Relaxed surfaces of Cs2Na2Si11SnAs10P2 (Pm)

Miller indices refer to the conventional cell with roughly a = 10.1 Å, b = 7.3 Å, c = 11.0 Å, beta = 106.7°. A slab's termination, or an adsorbate's site, needn't be the most stable one. Unless it was free, the lattice is the bulk crystal's, which may come from another functional.

A (001) slab (10 As, 2 Cs, 2 Na, 2 P, 11 Si and 1 Sn atoms), relaxed in r2SCAN with the first 12 atoms held:
28
Lattice="7.3121 0 0 0 10.1115 0 0 0 26.8553" pbc="T T F"
As 1.83 2.067 12.735
As 5.482 2.067 12.735
Si 1.819 5.87 12.757
Si 5.494 5.87 12.757
Si 0 8.892 13.101
Si 3.656 8.904 13.326
Si 0 1.009 13.824
Si 3.656 1.048 13.873
Si 1.816 4.007 14.155
Si 5.496 4.007 14.155
As 1.788 7.776 14.232
As 5.524 7.776 14.232
Na 0 6.912 8.331
As 1.694 9.026 9.376
As 5.618 9.026 9.376
Cs 3.656 2.066 9.569
Sn 3.656 8.272 10.791
Si 0 8.418 10.81
As 0 5.95 11.228
As 3.656 5.654 11.285
As 0 4.101 15.677
As 3.656 4.075 15.654
Si 3.656 1.644 16.088
Si 0 1.737 16.121
P 1.834 1.121 17.303
P 5.478 1.121 17.303
Cs 0 8.102 17.381
Na 3.656 2.929 18.594

A (001) slab (20 As, 4 Cs, 4 Na, 4 P, 22 Si and 2 Sn atoms), relaxed in r2SCAN with the first 24 atoms held:
56
Lattice="10.1115 0 0 0 14.6241 0 0 0 26.971" pbc="T T F"
As 2.067 1.83 12.735
As 2.067 5.482 12.735
As 2.067 9.142 12.735
As 2.067 12.794 12.735
Si 5.87 1.819 12.757
Si 5.87 5.494 12.757
Si 5.87 9.131 12.757
Si 5.87 12.806 12.757
Si 8.892 0 13.101
Si 8.892 7.312 13.101
Si 8.904 3.656 13.326
Si 8.904 10.968 13.326
Si 1.009 0 13.824
Si 1.009 7.312 13.824
Si 1.048 3.656 13.873
Si 1.048 10.968 13.873
Si 4.007 1.816 14.155
As 7.776 1.788 14.232
Si 4.007 5.496 14.155
As 7.776 5.524 14.232
Si 4.007 9.128 14.155
As 7.776 9.1 14.232
Si 4.007 12.808 14.155
As 7.776 12.836 14.232
Na 7.042 0 8.247
As 9.084 1.697 9.42
As 9.072 5.637 9.406
As 9.072 8.987 9.406
As 9.084 12.927 9.42
Cs 2.13 3.77 9.452
Cs 2.13 10.854 9.452
Si 8.436 0 10.816
Sn 8.321 3.69 10.785
Si 8.368 7.312 10.778
Sn 8.321 10.934 10.785
As 5.953 0 11.228
As 5.905 7.312 11.225
As 5.668 3.654 11.294
As 5.668 10.97 11.294
As 4.086 0 15.695
As 4.088 3.652 15.66
As 4.09 7.312 15.676
As 4.088 10.972 15.66
Si 1.723 0 16.107
Si 1.676 3.638 16.096
Si 1.715 7.312 16.073
Si 1.676 10.986 16.096
Cs 8.067 0 17.311
P 1.077 1.823 17.299
Cs 8.171 7.312 17.287
P 1.077 12.801 17.299
P 1.216 5.483 17.362
P 1.216 9.142 17.362
Na 3.191 3.182 18.447
Na 3.191 11.443 18.447
Na 3.076 7.312 18.52
